Relaxed structures from a DFT study of the CsCl-type RhAl(110) / 14.3 O atoms per nm² / CsCl-type RhAl(110) junction

They can include metastable forms and reference structures, such as a clean host or a free molecule. Learned potentials proposed many of the starting structures, and made any amorphous part.

The stack (Al50O9Rh50), relaxed in r2SCAN under constraints:
109
Lattice="7.296 0 0 2.432 8.5984 0 0 0 35" pbc="T T F"
Rh 3.648 0 6.5
Al 6.08 0.86 6.5
Rh 1.216 1.72 6.5
Al 3.648 2.58 6.5
Rh 6.08 3.439 6.5
Al 1.216 4.299 6.5
Rh 3.648 5.159 6.5
Al 6.08 6.019 6.5
Rh 8.512 6.879 6.5
Al 3.648 7.739 6.5
Rh 0 0 8.606
Al 2.432 0.86 8.606
Rh 4.864 1.72 8.606
Al 7.296 2.58 8.606
Rh 2.432 3.439 8.606
Al 4.864 4.299 8.606
Rh 7.296 5.159 8.606
Al 2.432 6.019 8.606
Rh 4.864 6.879 8.606
Al 7.296 7.739 8.606
Rh 3.649 0.009 10.693
Al 6.093 0.853 10.747
Rh 1.207 1.7 10.687
Al 3.653 2.576 10.732
Rh 6.079 3.436 10.669
Al 8.505 4.29 10.719
Rh 3.648 5.162 10.675
Al 6.065 6.015 10.74
Rh 8.511 6.88 10.677
Al 3.642 7.735 10.75
Rh 2.441 3.428 12.724
Rh 7.288 5.153 12.73
Al 2.376 0.867 12.823
Rh 4.9 1.743 12.801
Al 7.308 2.572 12.818
Al 4.857 4.299 12.824
Al 2.43 6.002 12.797
Rh 4.843 6.854 12.808
Al 7.278 7.725 12.76
Rh 9.701 8.588 12.858
Rh 8.402 6.769 14.662
Rh 6.036 8.568 14.673
Rh 1.303 1.958 14.837
Rh 6.156 3.49 14.763
Rh 3.445 4.951 14.76
Al 3.789 2.544 15.025
Al 6.168 0.795 15.151
Al 5.787 6.131 15.154
O 7.118 5.195 15.893
Al 3.953 8.176 15.992
O 4.648 1.299 16.189
Al 1.257 4.218 16.289
O 9.429 8.121 16.286
O 4.41 6.408 16.35
O 2.136 0.489 17.487
O 2.113 5.472 17.453
O 7.858 3.131 17.679
Al 3.941 0.712 17.782
O 4.907 4.148 17.902
Al 3.939 5.633 17.945
Al 8.993 7.248 17.867
O 7.314 7.806 18.039
Al 1.445 1.802 18.74
Al 6.346 3.594 18.82
Rh 6.223 0.997 19.196
Rh 3.813 2.733 19.191
Rh 3.73 7.809 19.198
Rh 1.432 4.455 19.285
Rh 6.306 6.271 19.275
Al 0.15 0.127 21.146
Rh 2.585 1.022 21.131
Al 5.006 1.865 21.134
Rh 7.471 2.731 21.102
Al 5.001 7.017 21.148
Al 2.624 3.575 21.183
Rh 5.062 4.459 21.172
Al 7.459 5.312 21.168
Rh 2.589 6.149 21.157
Rh 7.447 7.893 21.206
Al 3.813 0.161 23.198
Al 1.393 1.863 23.189
Al 6.245 3.594 23.195
Al 3.809 5.32 23.196
Al 8.684 7.029 23.194
Rh 6.254 1.025 23.253
Rh 3.825 2.743 23.275
Rh 1.373 4.435 23.266
Rh 6.25 6.181 23.284
Rh 3.819 7.898 23.262
Al 0.171 0.159 25.336
Rh 2.603 1.019 25.336
Al 5.035 1.879 25.336
Rh 7.467 2.739 25.336
Al 2.603 3.598 25.336
Rh 5.035 4.458 25.336
Al 7.467 5.318 25.336
Rh 2.603 6.178 25.336
Al 5.035 7.038 25.336
Rh 7.467 7.898 25.336
Al 3.819 0.159 27.442
Rh 6.251 1.019 27.442
Al 1.387 1.879 27.442
Rh 3.819 2.739 27.442
Al 6.251 3.598 27.442
Rh 1.387 4.458 27.442
Al 3.819 5.318 27.442
Rh 6.251 6.178 27.442
Al 8.683 7.038 27.442
Rh 3.819 7.898 27.442

The stack (Al50O9Rh50), relaxed in r2SCAN under constraints:
109
Lattice="7.296 0 0 2.432 8.5984 0 0 0 35" pbc="T T F"
Rh 3.648 0 6.5
Al 6.08 0.86 6.5
Rh 1.216 1.72 6.5
Al 3.648 2.58 6.5
Rh 6.08 3.439 6.5
Al 1.216 4.299 6.5
Rh 3.648 5.159 6.5
Al 6.08 6.019 6.5
Rh 8.512 6.879 6.5
Al 3.648 7.739 6.5
Rh 0 0 8.606
Al 2.432 0.86 8.606
Rh 4.864 1.72 8.606
Al 7.296 2.58 8.606
Rh 2.432 3.439 8.606
Al 4.864 4.299 8.606
Rh 7.296 5.159 8.606
Al 2.432 6.019 8.606
Rh 4.864 6.879 8.606
Al 7.296 7.739 8.606
Rh 3.643 0.002 10.699
Rh 1.209 1.702 10.691
Al 3.653 2.574 10.74
Rh 6.082 3.432 10.674
Al 1.223 4.297 10.72
Rh 3.65 5.16 10.658
Al 6.078 6.019 10.725
Rh 8.518 6.904 10.683
Al 3.639 7.745 10.741
Al 6.076 0.87 10.76
Rh 2.445 3.451 12.718
Rh 7.284 5.176 12.74
Al 2.445 0.866 12.827
Rh 4.891 1.73 12.827
Al 7.336 2.596 12.792
Al 4.897 4.276 12.778
Al 2.411 6.022 12.767
Rh 4.826 6.846 12.79
Al 7.275 7.752 12.783
Rh 7.296 0.008 12.882
Rh 3.583 5.054 14.629
Rh 6.156 3.427 14.701
Rh 8.446 6.823 14.692
Rh 1.296 1.785 14.762
Rh 6.074 8.597 14.756
Al 5.97 5.974 15.016
Al 3.598 7.769 15.125
Al 6.094 0.809 15.234
O 2.59 3.466 15.806
O 7.354 5.394 16.004
Al 3.674 2.071 16.132
O 4.688 6.675 16.182
O 5.449 2.117 16.296
O 9.451 8.176 16.311
Al 1.463 4.559 16.602
O 2.48 5.783 17.53
O 3.09 1.707 17.823
O 8.043 3.471 17.867
Al 4.3 6.103 17.877
O 5.208 4.596 17.997
Al 9.196 7.532 18.065
Al 1.656 2.213 18.935
Al 6.589 3.976 18.944
Al 4.049 0.617 19.01
Rh 6.483 1.253 19.195
Rh 6.777 6.78 19.158
Rh 4.092 8.205 19.199
Rh 4.154 3.186 19.338
Rh 1.717 4.883 19.396
Al 5.343 7.411 21.145
Al 0.481 0.547 21.174
Rh 2.912 1.444 21.211
Al 5.375 2.264 21.209
Rh 7.784 3.145 21.195
Rh 5.365 4.849 21.224
Al 7.738 5.756 21.221
Rh 2.901 6.568 21.223
Al 2.937 4.004 21.271
Rh 7.768 8.312 21.255
Al 4.132 0.562 23.276
Rh 6.567 1.429 23.316
Al 1.692 2.282 23.287
Rh 4.131 3.142 23.344
Al 6.552 4.009 23.272
Rh 1.687 4.859 23.333
Al 4.123 5.739 23.262
Rh 6.555 6.585 23.322
Al 9.008 7.439 23.267
Rh 4.139 8.313 23.304
Al 0.481 0.567 25.4
Rh 2.913 1.427 25.4
Al 5.345 2.287 25.4
Rh 7.777 3.147 25.4
Al 2.913 4.007 25.4
Rh 5.345 4.866 25.4
Al 7.777 5.726 25.4
Rh 2.913 6.586 25.4
Al 5.345 7.446 25.4
Rh 7.777 8.306 25.4
Al 4.129 0.567 27.506
Rh 6.561 1.427 27.506
Al 1.697 2.287 27.506
Rh 4.129 3.147 27.506
Al 6.561 4.007 27.506
Rh 1.697 4.866 27.506
Al 4.129 5.726 27.506
Rh 6.561 6.586 27.506
Al 8.993 7.446 27.506
Rh 4.129 8.306 27.506

The stack (Al50O9Rh50), relaxed in r2SCAN under constraints:
109
Lattice="7.296 0 0 2.432 8.5984 0 0 0 35" pbc="T T F"
Rh 3.648 0 6.5
Al 6.08 0.86 6.5
Rh 1.216 1.72 6.5
Al 3.648 2.58 6.5
Rh 6.08 3.439 6.5
Al 1.216 4.299 6.5
Rh 3.648 5.159 6.5
Al 6.08 6.019 6.5
Rh 8.512 6.879 6.5
Al 3.648 7.739 6.5
Rh 0 0 8.606
Al 2.432 0.86 8.606
Rh 4.864 1.72 8.606
Al 7.296 2.58 8.606
Rh 2.432 3.439 8.606
Al 4.864 4.299 8.606
Rh 7.296 5.159 8.606
Al 2.432 6.019 8.606
Rh 4.864 6.879 8.606
Al 7.296 7.739 8.606
Rh 3.654 0.021 10.677
Rh 1.22 1.72 10.698
Al 3.663 2.578 10.746
Rh 6.08 3.42 10.674
Al 1.233 4.297 10.731
Rh 3.643 5.151 10.673
Al 6.075 6.029 10.714
Rh 8.512 6.888 10.664
Al 3.638 7.747 10.744
Al 6.082 0.86 10.777
Rh 7.308 5.162 12.698
Rh 4.846 6.874 12.706
Al 2.461 0.874 12.805
Al 7.303 2.612 12.81
Rh 2.462 3.455 12.798
Al 4.902 4.292 12.773
Al 2.394 6.062 12.821
Al 7.279 7.761 12.794
Rh 9.688 8.583 12.833
Rh 4.895 1.732 12.876
Rh 3.735 5.262 14.639
Rh 1.23 1.723 14.705
Rh 6.269 3.736 14.756
Rh 8.197 6.694 14.815
Rh 6.01 8.514 14.756
Al 1.43 4.213 15.06
Al 5.984 0.912 15.184
O 4.722 7.029 15.839
Al 3.416 2.179 15.935
Al 2.971 7.316 16.013
O 0.217 0.482 16.305
O 5.227 2.262 16.274
O 2.845 3.908 16.304
Al 6.129 6.039 16.305
O 2.81 1.273 17.439
O 5.214 4.838 17.467
O 2.608 6.405 17.583
O 6.91 7.116 17.667
Al 1.025 1.149 17.856
Al 5.657 3.083 17.877
Al 3.339 4.717 17.905
O 7.382 2.657 18.009
Al 5.956 8.51 18.678
Al 8.425 6.671 18.787
Rh 5.974 0.71 19.185
Rh 3.617 2.515 19.168
Rh 8.404 4.126 19.205
Rh 3.577 7.686 19.208
Rh 5.952 5.875 19.277
Rh 2.336 0.717 21.131
Al 4.77 1.603 21.123
Al 2.355 3.316 21.125
Rh 4.774 4.173 21.138
Al 7.211 5.009 21.148
Rh 2.31 5.876 21.122
Rh 7.178 7.587 21.1
Al 9.631 8.467 21.136
Rh 7.207 2.436 21.19
Al 4.74 6.744 21.167
Rh 5.965 0.704 23.241
Al 1.114 1.571 23.182
Rh 3.543 2.43 23.248
Al 5.972 3.297 23.175
Al 3.548 5.006 23.172
Al 8.412 6.729 23.17
Al 5.967 8.463 23.173
Rh 8.409 4.148 23.264
Rh 5.985 5.887 23.251
Rh 3.533 7.582 23.259
Rh 2.323 0.707 25.319
Al 4.755 1.567 25.319
Rh 7.187 2.427 25.319
Al 2.323 3.287 25.319
Rh 4.755 4.147 25.319
Al 7.187 5.006 25.319
Rh 2.323 5.866 25.319
Al 4.755 6.726 25.319
Rh 7.187 7.586 25.319
Al 9.619 8.446 25.319
Rh 5.971 0.707 27.426
Al 1.107 1.567 27.426
Rh 3.539 2.427 27.426
Al 5.971 3.287 27.426
Rh 8.403 4.147 27.426
Al 3.539 5.006 27.426
Rh 5.971 5.866 27.426
Al 8.403 6.726 27.426
Rh 3.539 7.586 27.426
Al 5.971 8.446 27.426

The stack (Al51O9Rh51), relaxed in r2SCAN under constraints:
111
Lattice="7.296 0 0 2.432 8.5984 0 0 0 35" pbc="T T F"
Rh 3.648 0 6.5
Al 6.08 0.86 6.5
Rh 1.216 1.72 6.5
Al 3.648 2.58 6.5
Rh 6.08 3.439 6.5
Al 1.216 4.299 6.5
Rh 3.648 5.159 6.5
Al 6.08 6.019 6.5
Rh 8.512 6.879 6.5
Al 3.648 7.739 6.5
Rh 0 0 8.606
Al 2.432 0.86 8.606
Rh 4.864 1.72 8.606
Al 7.296 2.58 8.606
Rh 2.432 3.439 8.606
Al 4.864 4.299 8.606
Rh 7.296 5.159 8.606
Al 2.432 6.019 8.606
Rh 4.864 6.879 8.606
Al 7.296 7.739 8.606
Rh 3.641 0.005 10.662
Al 6.078 0.863 10.727
Rh 1.218 1.734 10.701
Al 3.64 2.583 10.737
Rh 6.072 3.431 10.702
Al 8.509 4.305 10.749
Rh 3.648 5.146 10.686
Al 6.085 6.01 10.725
Rh 8.526 6.883 10.678
Al 3.652 7.74 10.722
Rh 4.864 6.889 12.735
Al 7.285 7.73 12.733
Rh 7.298 0.015 12.784
Al 2.414 0.864 12.808
Rh 4.827 1.686 12.805
Al 7.284 2.594 12.808
Al 4.888 4.303 12.819
Rh 7.339 5.188 12.795
Al 2.473 6.003 12.782
Rh 2.434 3.439 12.862
Rh 8.616 6.99 14.703
Rh 6.059 8.476 14.672
Rh 1.137 1.645 14.789
Rh 6.054 3.459 14.775
Rh 3.718 5.194 14.775
Al 5.972 0.932 15.06
Al 3.648 2.57 15.142
Al 8.478 4.285 15.157
Al 3.645 7.787 15.227
O 5.031 6.842 15.885
O 4.519 1.318 16.237
O 2.24 3.126 16.242
Al 5.989 5.412 16.316
O 7.81 5.591 16.333
Rh 7.353 0.484 17.089
Al 8.958 6.736 17.08
Al 1.66 2.229 17.72
Al 4.799 0.996 18.013
O 2.8 5.837 18.025
O 5.602 5.261 18.094
O 7.779 7.763 18.098
O 3.132 1.552 18.502
O 7.904 3.458 18.478
Al 4.166 5.933 19.169
Al 6.48 4.199 19.328
Rh 6.736 1.707 19.5
Al 9.066 7.834 19.533
Rh 4.186 8.554 19.531
Rh 4.116 3.199 19.642
Rh 6.592 6.753 19.634
Rh 1.712 4.934 19.701
Al 0.553 0.787 21.545
Al 5.407 2.465 21.535
Rh 5.356 5.061 21.526
Rh 2.958 6.772 21.518
Al 5.372 7.661 21.527
Al 2.959 4.173 21.594
Al 7.807 5.916 21.571
Rh 7.811 8.518 21.57
Rh 2.952 1.609 21.651
Rh 7.801 3.357 21.656
Al 4.159 0.776 23.65
Al 6.596 4.209 23.639
Al 4.171 5.929 23.634
Al 9.032 7.653 23.617
Rh 6.594 1.617 23.681
Al 1.742 2.482 23.65
Rh 4.184 3.361 23.684
Rh 1.75 5.092 23.687
Rh 6.596 6.787 23.662
Rh 4.158 8.487 23.674
Al 0.522 0.771 25.758
Rh 2.954 1.631 25.758
Al 5.386 2.491 25.758
Rh 7.818 3.351 25.758
Al 2.954 4.211 25.758
Rh 5.386 5.071 25.758
Al 7.818 5.93 25.758
Rh 2.954 6.79 25.758
Al 5.386 7.65 25.758
Rh 7.818 8.51 25.758
Al 4.17 0.771 27.864
Rh 6.602 1.631 27.864
Al 1.738 2.491 27.864
Rh 4.17 3.351 27.864
Al 6.602 4.211 27.864
Rh 1.738 5.071 27.864
Al 4.17 5.93 27.864
Rh 6.602 6.79 27.864
Al 9.034 7.65 27.864
Rh 4.17 8.51 27.864

The stack (Al49O9Rh49), relaxed in r2SCAN under constraints:
107
Lattice="7.296 0 0 2.432 8.5984 0 0 0 35" pbc="T T F"
Rh 3.648 0 6.5
Al 6.08 0.86 6.5
Rh 1.216 1.72 6.5
Al 3.648 2.58 6.5
Rh 6.08 3.439 6.5
Al 1.216 4.299 6.5
Rh 3.648 5.159 6.5
Al 6.08 6.019 6.5
Rh 8.512 6.879 6.5
Al 3.648 7.739 6.5
Rh 0 0 8.606
Al 2.432 0.86 8.606
Rh 4.864 1.72 8.606
Al 7.296 2.58 8.606
Rh 2.432 3.439 8.606
Al 4.864 4.299 8.606
Rh 7.296 5.159 8.606
Al 2.432 6.019 8.606
Rh 4.864 6.879 8.606
Al 7.296 7.739 8.606
Rh 3.651 0.018 10.696
Al 6.079 0.861 10.745
Rh 1.21 1.7 10.696
Al 3.647 2.577 10.741
Rh 6.067 3.413 10.678
Al 8.509 4.296 10.717
Rh 3.647 5.159 10.66
Al 6.079 6.023 10.72
Rh 8.524 6.907 10.679
Al 3.649 7.74 10.745
Rh 2.452 3.437 12.744
Rh 7.295 5.16 12.695
Al 2.429 0.862 12.834
Al 7.333 2.57 12.792
Al 4.882 4.317 12.772
Al 2.412 6.008 12.768
Rh 4.836 6.877 12.759
Al 7.254 7.752 12.794
Rh 4.883 1.732 12.874
Rh 9.707 8.589 12.88
Rh 3.622 5.138 14.642
Rh 6.214 3.574 14.654
Rh 8.374 6.744 14.655
Rh 1.247 1.755 14.792
Rh 6.044 8.577 14.786
Al 3.862 2.506 15.112
Al 3.42 7.797 15.115
Al 6.08 0.854 15.19
O 2.474 3.28 15.905
O 7.305 5.167 15.856
O 4.825 7.131 15.964
O 5.301 2.205 16.29
O 9.28 8.098 16.305
Al 1.268 4.236 16.734
Al 6.019 6.085 16.69
O 5.104 4.845 17.583
O 2.178 5.481 17.642
O 7.532 3.229 17.747
O 7.007 7.122 17.749
Al 5.754 3.135 17.834
Al 8.844 7.199 17.876
Al 3.66 5.099 18.718
Rh 1.395 1.84 18.793
Al 6.273 8.345 18.92
Rh 3.839 2.358 19.141
Rh 3.74 7.811 19.14
Rh 6.194 0.79 19.157
Al 2.493 3.318 20.937
Al 5.005 6.703 20.943
Rh 5.002 4.189 21.001
Al 7.418 5.02 20.998
Rh 2.563 5.843 21.002
Rh 2.558 0.709 21.101
Al 4.995 1.589 21.117
Rh 7.448 2.452 21.095
Rh 7.404 7.567 21.087
Al 2.533 8.449 21.092
Al 1.342 1.595 23.122
Al 6.199 3.325 23.108
Al 3.782 5.022 23.066
Rh 6.202 5.883 23.145
Al 8.657 6.731 23.117
Al 6.218 8.454 23.128
Rh 6.212 0.732 23.19
Rh 3.763 2.446 23.165
Rh 1.356 4.178 23.15
Rh 3.787 7.601 23.169
Rh 2.562 0.729 25.236
Al 4.994 1.589 25.236
Rh 7.426 2.449 25.236
Al 2.562 3.308 25.236
Rh 4.994 4.168 25.236
Al 7.426 5.028 25.236
Rh 2.562 5.888 25.236
Al 4.994 6.748 25.236
Rh 7.426 7.608 25.236
Al 2.562 8.468 25.236
Rh 6.21 0.729 27.342
Al 1.346 1.589 27.342
Rh 3.778 2.449 27.342
Al 6.21 3.308 27.342
Rh 1.346 4.168 27.342
Al 3.778 5.028 27.342
Rh 6.21 5.888 27.342
Al 8.642 6.748 27.342
Rh 3.778 7.608 27.342
Al 6.21 8.468 27.342

The stack (Al54O9Rh54), relaxed in r2SCAN under constraints:
117
Lattice="7.296 0 0 2.432 8.5984 0 0 0 35" pbc="T T F"
Rh 3.648 0 6.5
Al 6.08 0.86 6.5
Rh 1.216 1.72 6.5
Al 3.648 2.58 6.5
Rh 6.08 3.439 6.5
Al 1.216 4.299 6.5
Rh 3.648 5.159 6.5
Al 6.08 6.019 6.5
Rh 8.512 6.879 6.5
Al 3.648 7.739 6.5
Rh 0 0 8.606
Al 2.432 0.86 8.606
Rh 4.864 1.72 8.606
Al 7.296 2.58 8.606
Rh 2.432 3.439 8.606
Al 4.864 4.299 8.606
Rh 7.296 5.159 8.606
Al 2.432 6.019 8.606
Rh 4.864 6.879 8.606
Al 7.296 7.739 8.606
Al 6.091 0.848 10.716
Rh 1.224 1.721 10.688
Al 3.646 2.574 10.7
Rh 6.083 3.44 10.678
Al 8.501 4.303 10.711
Rh 3.643 5.164 10.683
Al 6.066 6.029 10.738
Rh 8.497 6.868 10.7
Al 3.654 7.732 10.731
Rh 6.083 8.594 10.711
Rh 9.724 8.59 12.749
Al 2.433 0.828 12.834
Rh 4.861 1.724 12.774
Al 7.317 2.552 12.8
Rh 2.42 3.436 12.763
Al 4.872 4.286 12.758
Rh 7.284 5.153 12.824
Al 2.398 6.046 12.812
Rh 4.864 6.861 12.827
Al 7.29 7.736 12.863
Rh 6.089 3.422 14.729
Rh 3.635 5.114 14.669
Rh 1.132 1.514 14.796
Al 3.599 2.525 14.909
Al 8.508 4.311 14.945
Rh 8.615 7.055 14.851
Rh 6.081 8.558 14.9
Al 6.049 0.884 15.027
Al 6.229 6.095 15.193
Al 3.739 7.696 15.653
O 2.468 3.471 16.025
O 4.93 1.975 16.105
O 7.225 4.87 16.153
O 4.697 6.119 16.19
O 3.16 7.481 17.411
Rh 6.803 7.575 17.513
Al 4.799 1.285 17.809
Al 2.395 3.376 17.777
Al 7.247 5.074 18.018
Al 4.241 6.054 17.986
O 8.018 3.483 18.182
O 3.265 1.992 18.301
O 5.569 5 18.43
O 3.042 4.817 18.477
Al 9.041 7.889 18.45
Rh 2.016 0.14 18.69
Rh 6.923 1.825 18.714
Rh 8.003 6.283 20.075
Al 3.043 4.648 20.337
Al 5.809 7.756 20.363
Rh 3.156 1.877 20.546
Al 5.568 2.754 20.533
Rh 5.63 0.257 20.628
Rh 8.007 3.627 20.628
Rh 5.572 5.251 20.613
Rh 3.233 7.145 20.626
Al 0.767 1.041 20.665
Al 4.37 1.07 22.618
Al 1.968 2.795 22.594
Rh 4.366 3.633 22.648
Al 6.84 4.52 22.609
Rh 1.96 5.38 22.602
Al 4.402 6.215 22.604
Rh 6.821 7.09 22.648
Al 9.243 7.926 22.624
Rh 1.991 0.218 22.702
Rh 6.811 1.926 22.711
Al 0.751 1.062 24.741
Al 5.59 2.794 24.737
Rh 8.037 3.649 24.747
Al 3.158 4.512 24.707
Rh 5.605 5.357 24.743
Al 8.045 6.219 24.711
Rh 3.179 7.078 24.737
Al 5.625 7.932 24.733
Rh 5.606 0.203 24.756
Rh 3.175 1.934 24.759
Rh 1.96 0.205 26.835
Al 4.392 1.065 26.835
Rh 6.824 1.925 26.835
Al 1.96 2.785 26.835
Rh 4.392 3.645 26.835
Al 6.824 4.505 26.835
Rh 1.96 5.364 26.835
Al 4.392 6.224 26.835
Rh 6.824 7.084 26.835
Al 9.256 7.944 26.835
Rh 5.608 0.205 28.941
Al 0.744 1.065 28.941
Rh 3.176 1.925 28.941
Al 5.608 2.785 28.941
Rh 8.04 3.645 28.941
Al 3.176 4.505 28.941
Rh 5.608 5.364 28.941
Al 8.04 6.224 28.941
Rh 3.176 7.084 28.941
Al 5.608 7.944 28.941

One of the parted halves (Al25O5Rh25), relaxed in r2SCAN with the first 20 atoms held:
55
Lattice="7.296 0 0 2.432 8.5984 0 0 0 35" pbc="T T F"
Rh 2.559 0.66 25.344
Al 4.991 1.519 25.344
Rh 7.423 2.379 25.344
Al 2.559 3.239 25.344
Rh 4.991 4.099 25.344
Al 7.423 4.959 25.344
Rh 2.559 5.819 25.344
Al 4.991 6.679 25.344
Rh 7.423 7.538 25.344
Al 2.559 8.398 25.344
Rh 6.207 0.66 27.45
Al 1.343 1.519 27.45
Rh 3.775 2.379 27.45
Al 6.207 3.239 27.45
Rh 1.343 4.099 27.45
Al 3.775 4.959 27.45
Rh 6.207 5.819 27.45
Al 8.639 6.679 27.45
Rh 3.775 7.538 27.45
Al 6.207 8.398 27.45
O 2.773 0.969 17.858
O 7.638 2.683 17.862
O 5.194 4.384 17.869
O 2.748 6.091 17.874
O 7.618 7.824 17.869
Al 1.3 1.459 18.714
Al 6.172 3.178 18.725
Al 3.738 4.902 18.738
Al 8.592 6.625 18.739
Al 6.155 8.345 18.721
Rh 6.19 0.637 19.233
Rh 3.762 2.362 19.235
Rh 1.329 4.079 19.239
Rh 6.19 5.798 19.236
Rh 3.756 7.515 19.233
Rh 2.557 0.656 21.153
Al 5.005 1.537 21.159
Rh 7.421 2.376 21.155
Al 2.572 3.257 21.161
Rh 4.988 4.095 21.159
Al 7.434 4.977 21.162
Rh 2.554 5.813 21.163
Al 5.001 6.697 21.159
Rh 7.419 7.533 21.159
Al 2.571 8.416 21.158
Al 1.345 1.522 23.218
Al 6.21 3.242 23.22
Al 3.777 4.962 23.221
Al 8.64 6.682 23.221
Al 6.208 8.402 23.219
Rh 6.207 0.66 23.263
Rh 3.775 2.378 23.264
Rh 1.342 4.098 23.266
Rh 6.206 5.819 23.265
Rh 3.775 7.54 23.264

One of the parted halves (Al25O5Rh25), relaxed in r2SCAN with the first 20 atoms held:
55
Lattice="7.296 0 0 2.432 8.5984 0 0 0 35" pbc="T T F"
Rh 3.648 0 6.5
Al 6.08 0.86 6.5
Rh 1.216 1.72 6.5
Al 3.648 2.58 6.5
Rh 6.08 3.439 6.5
Al 1.216 4.299 6.5
Rh 3.648 5.159 6.5
Al 6.08 6.019 6.5
Rh 8.512 6.879 6.5
Al 3.648 7.739 6.5
Rh 0 0 8.606
Al 2.432 0.86 8.606
Rh 4.864 1.72 8.606
Al 7.296 2.58 8.606
Rh 2.432 3.439 8.606
Al 4.864 4.299 8.606
Rh 7.296 5.159 8.606
Al 2.432 6.019 8.606
Rh 4.864 6.879 8.606
Al 7.296 7.739 8.606
Rh 3.653 0.007 10.712
Rh 1.201 1.709 10.693
Al 3.659 2.569 10.722
Rh 6.091 3.441 10.666
Al 1.215 4.296 10.703
Rh 3.65 5.147 10.653
Al 6.082 6.032 10.735
Rh 8.509 6.893 10.682
Al 3.633 7.751 10.736
Al 6.081 0.853 10.771
Rh 7.354 5.149 12.727
Al 2.451 5.999 12.725
Rh 4.827 6.912 12.742
Al 2.428 0.861 12.83
Rh 4.856 1.766 12.808
Al 7.296 2.536 12.824
Rh 2.444 3.413 12.756
Al 4.897 4.307 12.764
Al 7.253 7.775 12.907
Rh 9.699 8.558 12.875
Rh 6.151 3.56 14.737
Rh 3.725 5.229 14.68
Rh 8.618 6.695 14.721
O 6.698 7.651 14.707
Rh 1.289 1.7 14.797
Rh 3.665 2.725 15.06
Al 1.344 4.217 15.091
Al 6.328 0.973 15.508
Al 5.858 6.18 15.494
Al 3.495 7.659 15.505
Al 3.406 0.334 15.729
O 7.264 5.134 15.937
O 4.751 1.321 16.252
O 9.272 8.061 16.302
O 5.029 7.534 16.498

One of the parted halves (Al25O4Rh25), relaxed in r2SCAN with the first 20 atoms held:
54
Lattice="7.296 0 0 2.432 8.5984 0 0 0 35" pbc="T T F"
Rh 2.559 0.66 25.344
Al 4.991 1.519 25.344
Rh 7.423 2.379 25.344
Al 2.559 3.239 25.344
Rh 4.991 4.099 25.344
Al 7.423 4.959 25.344
Rh 2.559 5.819 25.344
Al 4.991 6.679 25.344
Rh 7.423 7.538 25.344
Al 2.559 8.398 25.344
Rh 6.207 0.66 27.45
Al 1.343 1.519 27.45
Rh 3.775 2.379 27.45
Al 6.207 3.239 27.45
Rh 1.343 4.099 27.45
Al 3.775 4.959 27.45
Rh 6.207 5.819 27.45
Al 8.639 6.679 27.45
Rh 3.775 7.538 27.45
Al 6.207 8.398 27.45
O 2.831 0.992 17.806
O 7.157 7.205 17.811
O 7.361 2.31 17.991
O 2.639 5.907 17.983
Al 6.209 8.399 18.716
Al 1.428 1.464 18.772
Al 8.56 6.726 18.773
Al 6.175 3.294 18.894
Al 3.801 4.905 18.895
Rh 6.239 0.7 19.201
Rh 3.858 2.467 19.186
Rh 1.34 4.094 19.235
Rh 6.125 5.732 19.187
Rh 3.745 7.5 19.2
Rh 2.551 0.651 21.12
Al 4.989 1.514 21.149
Al 2.569 3.229 21.15
Al 7.414 4.971 21.15
Al 4.994 6.686 21.149
Rh 7.432 7.549 21.12
Al 2.56 8.399 21.141
Rh 7.433 2.387 21.186
Rh 4.991 4.1 21.185
Rh 2.547 5.812 21.182
Al 1.35 1.512 23.224
Al 6.21 3.239 23.237
Al 3.771 4.96 23.237
Al 8.632 6.686 23.224
Al 6.207 8.399 23.212
Rh 6.211 0.664 23.263
Rh 3.772 2.372 23.253
Rh 1.343 4.099 23.268
Rh 6.21 5.827 23.252
Rh 3.77 7.534 23.263

One of the parted halves (Al25O6Rh24), relaxed in r2SCAN with the first 20 atoms held:
55
Lattice="7.296 0 0 2.432 8.5984 0 0 0 35" pbc="T T F"
Rh 3.648 0 6.5
Al 6.08 0.86 6.5
Rh 1.216 1.72 6.5
Al 3.648 2.58 6.5
Rh 6.08 3.439 6.5
Al 1.216 4.299 6.5
Rh 3.648 5.159 6.5
Al 6.08 6.019 6.5
Rh 8.512 6.879 6.5
Al 3.648 7.739 6.5
Rh 0 0 8.606
Al 2.432 0.86 8.606
Rh 4.864 1.72 8.606
Al 7.296 2.58 8.606
Rh 2.432 3.439 8.606
Al 4.864 4.299 8.606
Rh 7.296 5.159 8.606
Al 2.432 6.019 8.606
Rh 4.864 6.879 8.606
Al 7.296 7.739 8.606
Rh 3.651 0.007 10.708
Al 6.085 0.86 10.746
Rh 1.221 1.71 10.71
Al 3.653 2.566 10.735
Rh 6.078 3.444 10.652
Al 8.509 4.294 10.717
Rh 3.637 5.147 10.665
Al 6.077 6.029 10.712
Rh 8.517 6.89 10.679
Al 3.651 7.744 10.748
Al 4.844 4.32 12.744
Rh 7.287 5.143 12.729
Al 2.436 6.005 12.737
Rh 4.871 1.709 12.817
Al 7.275 2.588 12.768
Rh 2.441 3.418 12.814
Rh 4.938 6.885 12.8
Al 7.31 7.761 12.829
Rh 2.455 8.576 12.846
Al 2.49 0.816 12.915
Rh 1.139 1.762 14.7
Rh 5.987 3.506 14.65
Rh 3.656 5.269 14.686
Rh 8.555 6.75 14.742
Al 3.452 2.782 15.146
Al 8.405 4.311 15.061
Al 3.327 7.933 15.231
Al 6.068 6.66 15.372
Al 5.7 0.861 15.538
O 7.086 8.073 15.663
O 7.211 5.381 15.865
O 4.45 6.824 15.989
O 7.333 0.587 16.147
O 4.85 2.284 16.068
O 2.021 3.219 16.106
